Relaxed crystal structures

Re2P (Pnma), relaxed in PBE:
{"group": "Pnma", "cell": {"a": 5.566, "b": 2.956, "c": 10.108}, "sites": [["Re", "4c", 0.1467, 0.25, 0.2132], ["Re", "4c", 0.174, 0.25, 0.9353], ["P", "4c", 0.0973, 0.25, 0.6019]]}

OsP2 (Pnnm), relaxed in PBE:
{"group": "Pnnm", "cell": {"a": 5.129, "b": 5.934, "c": 2.947}, "sites": [["Os", "2a", 0, 0, 0], ["P", "4g", 0.1627, 0.372, 0]]}

Mo3P (I-42m), relaxed in PBE:
{"group": "I-42m", "cell": {"a": 9.831, "c": 4.842}, "sites": [["Mo", "8g", 0.355, 0, 0.5], ["Mo", "8i", 0.0925, 0.0925, 0.2675], ["Mo", "8i", 0.2989, 0.2989, 0.2682], ["P", "8f", 0.2916, 0, 0]]}

Re3P (I-42m), relaxed in PBE:
{"group": "I-42m", "cell": {"a": 9.578, "c": 4.941}, "sites": [["Re", "8g", 0.3481, 0, 0.5], ["Re", "8i", 0.1, 0.1, 0.3123], ["Re", "8i", 0.2981, 0.2981, 0.3004], ["P", "8f", 0.2918, 0, 0]]}

Re4P (P63/mmc), relaxed in PBE:
{"group": "P6_3/mmc", "cell": {"a": 2.898, "c": 19.836}, "sites": [["Re", "4f", "1/3", "2/3", 0.1642], ["Re", "4f", "1/3", "2/3", 0.5542], ["P", "2d", "1/3", "2/3", 0.75]]}

Re2B2P (P63/mmc), relaxed in PBE:
{"group": "P6_3/mmc", "cell": {"a": 3.033, "c": 13.948}, "sites": [["Re", "4f", "1/3", "2/3", 0.131], ["B", "4f", "1/3", "2/3", 0.5264], ["P", "2d", "1/3", "2/3", 0.75]]}

Re2Os2P (P63/mmc), relaxed in PBE:
{"group": "P6_3/mmc", "cell": {"a": 2.863, "c": 19.894}, "sites": [["Re", "4f", "1/3", "2/3", 0.1623], ["Os", "4f", "1/3", "2/3", 0.5535], ["P", "2d", "1/3", "2/3", 0.75]]}

WP (P-6m2), relaxed in PBE:
{"group": "P-6m2", "cell": {"a": 3.244, "c": 3.214}, "sites": [["W", "1a", 0, 0, 0], ["P", "1d", "1/3", "2/3", 0.5]]}

Re3P (Cmcm), relaxed in PBE:
{"group": "Cmcm", "cell": {"a": 2.865, "b": 10.482, "c": 7.515}, "sites": [["Re", "8f", 0, 0.1196, 0.0622], ["Re", "4c", 0, 0.444, 0.25], ["P", "4c", 0, 0.755, 0.25]]}

Re3P (C2/m), relaxed in PBE:
{"group": "C2/m", "cell": {"a": 10.41, "b": 2.898, "c": 7.628, "beta": 97.46}, "sites": [["Re", "4i", 0.1206, 0, 0.0828], ["Re", "4i", 0.1188, 0, 0.454], ["Re", "4i", 0.4393, 0, 0.234], ["P", "4i", 0.7522, 0, 0.2697]]}

Os3P (P63/mmc), relaxed in PBE:
{"group": "P6_3/mmc", "cell": {"a": 5.656, "c": 4.037}, "sites": [["Os", "6h", 0.8267, 0.6534, 0.25], ["P", "2c", "1/3", "2/3", 0.25]]}
